Relaxed structures: Fm-3m SrO(100) on I4/m CsAgO(110)

10 cells of SrO(100) on 3 of CsAgO(110), with [01-3] along [1-1-1]; the film is strained by +4.4% and −4.6% in the plane and +0.4% along its normal. The learned potential PET-MAD placed the film on the substrate, for up to three pairs of terminations. DFT then relaxed up to 6 Å on each side of the interface, with the rest of the substrate held and the rest of the film rigid, and the same atoms of each slab alone.

The interface (36 Ag, 36 Cs, 106 O and 70 Sr atoms), relaxed in r2SCAN+rVV10:
248
Lattice="-3.0746 7.156 0 -15.3729 -7.156 0 0 0 50.4" pbc="T T F"
Cs -15.369 -4.863 6.567
Cs -12.292 -2.274 6.576
Cs -6.142 -2.274 6.576
Cs -12.295 2.293 6.567
Cs -6.146 2.293 6.567
Cs -3.068 4.882 6.576
O -12.301 -5.094 6.943
Ag -15.369 0.006 6.923
Ag -9.22 0.006 6.923
Ag -3.071 0.006 6.923
O -9.227 2.062 6.943
O -3.077 2.062 6.943
O -15.366 -2.047 6.951
O -9.217 -2.047 6.951
O -6.143 5.109 6.951
Ag -12.296 -5.084 8.984
Ag -15.373 -2.052 8.995
Ag -9.224 -2.052 8.995
Ag -9.222 2.072 8.984
Ag -3.073 2.072 8.984
Ag -6.15 5.104 8.995
O -12.298 -5.102 11.03
O -15.373 -2.039 11.045
O -9.224 -2.039 11.045
Ag -15.373 0.007 11.041
Ag -9.224 0.007 11.041
Ag -3.075 0.007 11.041
O -9.224 2.054 11.03
O -3.075 2.054 11.03
O -6.149 5.117 11.045
Cs -15.373 -4.988 11.15
Cs -12.298 2.168 11.15
Cs -6.149 2.168 11.15
Cs -12.298 -2.159 11.158
Cs -6.149 -2.159 11.158
Cs -3.075 4.997 11.158
Cs -12.298 -4.997 13.979
Cs -15.373 -2.168 13.988
Cs -9.224 -2.168 13.988
Cs -9.224 2.159 13.979
Cs -3.075 2.159 13.979
Cs -6.149 4.988 13.988
O -15.373 -5.117 14.093
O -12.298 -2.054 14.108
O -6.149 -2.054 14.108
Ag -12.298 -0.007 14.097
Ag -6.149 -0.007 14.097
O -12.298 2.039 14.093
O -6.149 2.039 14.093
O -3.075 5.102 14.108
Ag -3.075 7.149 14.097
Ag -15.373 -5.106 16.139
Ag -12.298 2.05 16.139
Ag -6.149 2.05 16.139
Ag -12.298 -2.05 16.154
Ag -6.149 -2.05 16.154
Ag -3.075 5.106 16.154
Ag -15.373 -7.149 18.197
O -15.373 -5.102 18.186
O -12.298 -2.039 18.201
O -6.149 -2.039 18.201
Ag -12.298 0.007 18.197
Ag -6.149 0.007 18.197
O -12.298 2.054 18.186
O -6.149 2.054 18.186
O -3.075 5.117 18.201
Cs -12.298 -4.988 18.306
Cs -15.373 -2.159 18.314
Cs -9.224 -2.159 18.314
Cs -9.224 2.168 18.306
Cs -3.075 2.168 18.306
Cs -6.149 4.997 18.314
Cs -15.373 -4.997 21.135
Cs -12.298 -2.168 21.144
Cs -6.149 -2.168 21.144
Cs -12.298 2.159 21.135
Cs -6.149 2.159 21.135
Cs -3.075 4.988 21.144
O -12.28 -5.11 21.298
O -15.363 -2.043 21.259
O -9.214 -2.05 21.269
Ag -15.361 0.001 21.256
Ag -9.223 -0.005 21.256
Ag -3.088 -0.008 21.257
O -9.231 2.04 21.268
O -3.087 2.035 21.259
O -6.167 5.102 21.299
Ag -15.384 -2.006 23.318
Ag -9.233 -2.03 23.312
Ag -9.221 2.014 23.311
Ag -3.067 1.996 23.318
Ag -12.318 -5.182 23.354
Ag -6.136 5.167 23.354
Cs -12.226 -2.327 25.34
Cs -6.215 -2.23 25.298
Ag -9.225 -0.01 25.341
Cs -12.231 2.208 25.302
Cs -6.23 2.307 25.333
O -12.354 -5.137 25.417
Cs -15.369 -4.904 25.356
O -15.408 -2.071 25.368
O -9.239 -2.062 25.373
Ag -3.1 0.016 25.445
O -9.221 2.043 25.372
O -3.045 2.055 25.369
Cs -3.099 4.895 25.358
O -6.109 5.12 25.417
Ag -15.363 -0.032 25.455
Sr -9.428 -1.821 28.134
Sr -9.114 1.802 28.131
Sr -13.331 -5.347 28.211
O -0.048 -0.009 28.232
Sr -5.224 5.322 28.193
Sr -16.709 -1.775 28.289
O -11.2 -0.04 28.33
O -7.354 0.017 28.344
Sr -1.843 1.756 28.266
O -15.116 -3.648 28.394
O -7.739 -3.592 28.369
O -11.407 -3.537 28.379
O -7.145 3.52 28.376
O -3.443 3.622 28.392
Sr -13.16 -1.791 28.482
Sr -5.697 -1.776 28.526
O -14.78 0.008 28.505
O -3.78 -0.034 28.496
Sr -12.864 1.751 28.515
Sr -5.4 1.766 28.496
Sr -0.056 -0.012 30.792
O -13.414 -5.365 30.865
Sr -15.142 -3.64 30.877
Sr -11.424 -3.568 30.914
Sr -7.741 -3.592 30.879
O -16.797 -1.789 30.856
O -13.122 -1.798 30.909
O -9.42 -1.794 30.876
O -5.749 -1.805 30.924
Sr -11.073 -0.009 30.876
Sr -7.484 -0.016 30.884
O -12.806 1.781 30.92
O -9.133 1.772 30.877
O -5.433 1.774 30.915
O -1.758 1.765 30.855
Sr -7.129 3.548 30.917
Sr -3.413 3.615 30.875
O -5.14 5.342 30.867
Sr -14.853 -0.018 30.957
Sr -3.696 -0.005 30.953
Sr -13.428 -5.379 33.475
O -15.119 -3.59 33.475
O -11.429 -3.59 33.475
O -7.74 -3.59 33.475
Sr -16.81 -1.801 33.475
Sr -13.121 -1.801 33.475
Sr -9.431 -1.801 33.475
Sr -5.742 -1.801 33.475
O -14.812 -0.012 33.475
O -11.122 -0.012 33.475
O -7.433 -0.012 33.475
O -3.743 -0.012 33.475
O -0.053 -0.012 33.475
Sr -12.813 1.777 33.475
Sr -9.124 1.777 33.475
Sr -5.434 1.777 33.475
Sr -1.745 1.777 33.475
O -7.125 3.566 33.475
O -3.436 3.566 33.475
Sr -5.127 5.355 33.475
O -13.428 -5.379 36.06
Sr -15.119 -3.59 36.06
Sr -11.429 -3.59 36.06
Sr -7.74 -3.59 36.06
O -16.81 -1.801 36.06
O -13.121 -1.801 36.06
O -9.431 -1.801 36.06
O -5.742 -1.801 36.06
Sr -14.812 -0.012 36.06
Sr -11.122 -0.012 36.06
Sr -7.433 -0.012 36.06
Sr -3.743 -0.012 36.06
Sr -0.053 -0.012 36.06
O -12.813 1.777 36.06
O -9.124 1.777 36.06
O -5.434 1.777 36.06
O -1.745 1.777 36.06
Sr -7.125 3.566 36.06
Sr -3.436 3.566 36.06
O -5.127 5.355 36.06
Sr -13.428 -5.379 38.646
O -15.119 -3.59 38.646
O -11.429 -3.59 38.646
O -7.74 -3.59 38.646
Sr -16.81 -1.801 38.646
Sr -13.121 -1.801 38.646
Sr -9.431 -1.801 38.646
Sr -5.742 -1.801 38.646
O -14.812 -0.012 38.646
O -11.122 -0.012 38.646
O -7.433 -0.012 38.646
O -3.743 -0.012 38.646
O -0.053 -0.012 38.646
Sr -12.813 1.777 38.646
Sr -9.124 1.777 38.646
Sr -5.434 1.777 38.646
Sr -1.745 1.777 38.646
O -7.125 3.566 38.646
O -3.436 3.566 38.646
Sr -5.127 5.355 38.646
O -13.433 -5.382 41.231
Sr -15.115 -3.585 41.231
Sr -11.425 -3.585 41.231
Sr -7.736 -3.585 41.231
O -16.815 -1.804 41.231
O -13.126 -1.804 41.231
O -9.436 -1.804 41.231
O -5.747 -1.804 41.231
Sr -14.807 -0.007 41.231
Sr -11.118 -0.007 41.231
Sr -7.428 -0.007 41.231
Sr -3.739 -0.007 41.231
Sr -0.049 -0.007 41.231
O -12.818 1.774 41.231
O -9.129 1.774 41.231
O -5.439 1.774 41.231
O -1.75 1.774 41.231
Sr -7.121 3.571 41.231
Sr -3.431 3.571 41.231
O -5.132 5.352 41.231
O -15.122 -3.596 43.714
O -11.433 -3.596 43.714
O -7.743 -3.596 43.714
O -14.815 -0.018 43.714
O -11.125 -0.018 43.714
O -7.436 -0.018 43.714
O -3.746 -0.018 43.714
O -0.057 -0.018 43.714
O -7.128 3.56 43.714
O -3.439 3.56 43.714
Sr -13.427 -5.38 43.79
Sr -16.809 -1.802 43.79
Sr -13.12 -1.802 43.79
Sr -9.43 -1.802 43.79
Sr -5.74 -1.802 43.79
Sr -12.812 1.776 43.79
Sr -9.123 1.776 43.79
Sr -5.433 1.776 43.79
Sr -1.744 1.776 43.79
Sr -5.126 5.354 43.79

The strained slab of Fm-3m SrO(100) alone (70 O and 70 Sr atoms), relaxed in r2SCAN+rVV10:
140
Lattice="-3.0746 7.156 0 -15.3729 -7.156 0 0 0 28.8" pbc="T T F"
Sr -13.428 -5.381 6.686
O -15.121 -3.594 6.748
O -11.431 -3.594 6.748
O -7.742 -3.594 6.748
Sr -16.81 -1.803 6.686
Sr -13.12 -1.803 6.686
Sr -9.431 -1.803 6.686
Sr -5.741 -1.803 6.686
O -14.813 -0.016 6.748
O -11.124 -0.016 6.748
O -7.434 -0.016 6.748
O -3.745 -0.016 6.748
O -0.055 -0.016 6.748
Sr -12.813 1.775 6.686
Sr -9.123 1.775 6.686
Sr -5.434 1.775 6.686
Sr -1.744 1.775 6.686
O -7.127 3.562 6.748
O -3.437 3.562 6.748
Sr -5.126 5.353 6.686
O -13.428 -5.38 9.213
Sr -15.12 -3.592 9.24
Sr -11.43 -3.592 9.24
Sr -7.741 -3.592 9.24
O -16.81 -1.802 9.213
O -13.12 -1.802 9.213
O -9.431 -1.802 9.213
O -5.741 -1.802 9.213
Sr -14.812 -0.014 9.24
Sr -11.123 -0.014 9.24
Sr -7.433 -0.014 9.24
Sr -3.744 -0.014 9.24
Sr -0.054 -0.014 9.24
O -12.813 1.776 9.213
O -9.123 1.776 9.213
O -5.434 1.776 9.213
O -1.744 1.776 9.213
Sr -7.126 3.564 9.24
Sr -3.436 3.564 9.24
O -5.126 5.354 9.213
Sr -13.428 -5.381 11.815
O -15.119 -3.592 11.815
O -11.43 -3.592 11.815
O -7.74 -3.592 11.815
Sr -16.81 -1.803 11.815
Sr -13.121 -1.803 11.815
Sr -9.431 -1.803 11.815
Sr -5.742 -1.803 11.815
O -14.812 -0.014 11.815
O -11.122 -0.014 11.815
O -7.433 -0.014 11.815
O -3.743 -0.014 11.815
O -0.054 -0.014 11.815
Sr -12.813 1.775 11.815
Sr -9.124 1.775 11.815
Sr -5.434 1.775 11.815
Sr -1.745 1.775 11.815
O -7.125 3.564 11.815
O -3.436 3.564 11.815
Sr -5.127 5.353 11.815
O -13.428 -5.381 14.4
Sr -15.119 -3.592 14.4
Sr -11.43 -3.592 14.4
Sr -7.74 -3.592 14.4
O -16.81 -1.803 14.4
O -13.121 -1.803 14.4
O -9.431 -1.803 14.4
O -5.742 -1.803 14.4
Sr -14.812 -0.014 14.4
Sr -11.122 -0.014 14.4
Sr -7.433 -0.014 14.4
Sr -3.743 -0.014 14.4
Sr -0.054 -0.014 14.4
O -12.813 1.775 14.4
O -9.124 1.775 14.4
O -5.434 1.775 14.4
O -1.745 1.775 14.4
Sr -7.125 3.564 14.4
Sr -3.436 3.564 14.4
O -5.127 5.353 14.4
Sr -13.428 -5.381 16.986
O -15.119 -3.592 16.986
O -11.43 -3.592 16.986
O -7.74 -3.592 16.986
Sr -16.81 -1.803 16.986
Sr -13.121 -1.803 16.986
Sr -9.431 -1.803 16.986
Sr -5.742 -1.803 16.986
O -14.812 -0.014 16.986
O -11.122 -0.014 16.986
O -7.433 -0.014 16.986
O -3.743 -0.014 16.986
O -0.054 -0.014 16.986
Sr -12.813 1.775 16.986
Sr -9.124 1.775 16.986
Sr -5.434 1.775 16.986
Sr -1.745 1.775 16.986
O -7.125 3.564 16.986
O -3.436 3.564 16.986
Sr -5.127 5.353 16.986
O -13.433 -5.384 19.572
Sr -15.115 -3.587 19.572
Sr -11.425 -3.587 19.572
Sr -7.736 -3.587 19.572
O -16.815 -1.806 19.572
O -13.126 -1.806 19.572
O -9.436 -1.806 19.572
O -5.747 -1.806 19.572
Sr -14.807 -0.009 19.572
Sr -11.118 -0.009 19.572
Sr -7.428 -0.009 19.572
Sr -3.739 -0.009 19.572
Sr -0.049 -0.009 19.572
O -12.818 1.772 19.572
O -9.129 1.772 19.572
O -5.439 1.772 19.572
O -1.75 1.772 19.572
Sr -7.121 3.569 19.572
Sr -3.431 3.569 19.572
O -5.132 5.35 19.572
Sr -13.427 -5.382 22.13
O -15.122 -3.598 22.054
O -11.433 -3.598 22.054
O -7.743 -3.598 22.054
Sr -16.809 -1.804 22.13
Sr -13.12 -1.804 22.13
Sr -9.43 -1.804 22.13
Sr -5.741 -1.804 22.13
O -14.815 -0.02 22.054
O -11.125 -0.02 22.054
O -7.436 -0.02 22.054
O -3.746 -0.02 22.054
O -0.057 -0.02 22.054
Sr -12.812 1.774 22.13
Sr -9.123 1.774 22.13
Sr -5.433 1.774 22.13
Sr -1.744 1.774 22.13
O -7.128 3.558 22.054
O -3.439 3.558 22.054
Sr -5.126 5.352 22.13
